Relaxed crystal structures

BaNi4O8 (R-3m), relaxed in HSE06:
{"group": "R-3m", "cell": {"a": 5.652, "c": 19.046}, "sites": [["Ba", "3a", 0, 0, 0], ["Ni", "3b", 0, 0, 0.5], ["Ni", "9d", 0.5, 0, 0.5], ["O", "6c", 0, 0, 0.2162], ["O", "18h", 0.1555, 0.8445, 0.1155]]}

Ba3NiTa2O9 (P-3m1), relaxed in HSE06:
{"group": "P-3m1", "cell": {"a": 5.755, "c": 7.081}, "sites": [["Ba", "1a", 0, 0, 0], ["Ba", "2d", "1/3", "2/3", 0.3385], ["Ni", "1b", 0, 0, 0.5], ["Ta", "2d", "1/3", "2/3", 0.8233], ["O", "3e", 0.5, 0, 0], ["O", "6i", 0.1718, 0.8282, 0.6755]]}

Ba3Mn2O8 (R-3m), relaxed in HSE06:
{"group": "R-3m", "cell": {"a": 5.732, "c": 21.38}, "sites": [["Ba", "3a", 0, 0, 0], ["Ba", "6c", 0, 0, 0.2074], ["Mn", "6c", 0, 0, 0.407], ["O", "6c", 0, 0, 0.3295], ["O", "18h", 0.1594, 0.8406, 0.5662]]}

Ba3CrO6 (Cmc21), relaxed in HSE06:
{"group": "Cmc2_1", "cell": {"a": 10.161, "b": 12.929, "c": 6.279}, "sites": [["Ba", "4a", 0, 0.093, 0], ["Ba", "8b", 0.2099, 0.4026, 0.0165], ["Cr", "4a", 0, 0.3142, 0.5687], ["O", "4a", 0, 0.307, 0.3101], ["O", "4a", 0, 0.4346, 0.6502], ["O", "8b", 0.1296, 0.2578, 0.6688], ["O", "8b", 0.1617, 0.005, 0.2605]]}

Ba3CrO6 (C2/m), relaxed in HSE06:
{"group": "C2/m", "cell": {"a": 10.213, "b": 5.916, "c": 6.219, "beta": 122.91}, "sites": [["Ba", "2a", 0, 0, 0], ["Ba", "4i", 0.239, 0, 0.7216], ["Cr", "2d", 0, 0.5, 0.5], ["O", "4i", 0.301, 0, 0.2245], ["O", "8j", 0.0503, 0.2816, 0.3483]]}

NiAsO3 (P1), relaxed in HSE06:
{"group": "P1", "cell": {"a": 4.612, "b": 5.273, "c": 5.258, "alpha": 100.9, "beta": 96.36, "gamma": 103.5}, "sites": [["Ni", "1a", 0, 0, 0], ["Ni", "1a", 0.0882, 0.3205, 0.5613], ["As", "1a", 0.3983, 0.8665, 0.5621], ["As", "1a", 0.6324, 0.4873, 0.1035], ["O", "1a", 0.1734, 0.7308, 0.7616], ["O", "1a", 0.2058, 1.0002, 0.3597], ["O", "1a", 0.3137, 0.274, 0.8987], ["O", "1a", 0.4418, 0.5624, 0.3971], ["O", "1a", 0.748, 0.0539, 0.6888], ["O", "1a", 0.811, 0.2704, 0.2236]]}

NiAsO3 (P-31m), relaxed in HSE06:
{"group": "P-31m", "cell": {"a": 4.992, "c": 5.811}, "sites": [["Ni", "2c", "1/3", "2/3", 0], ["As", "2e", 0, 0, 0.2893], ["O", "6k", 0.3232, 0, 0.2027]]}
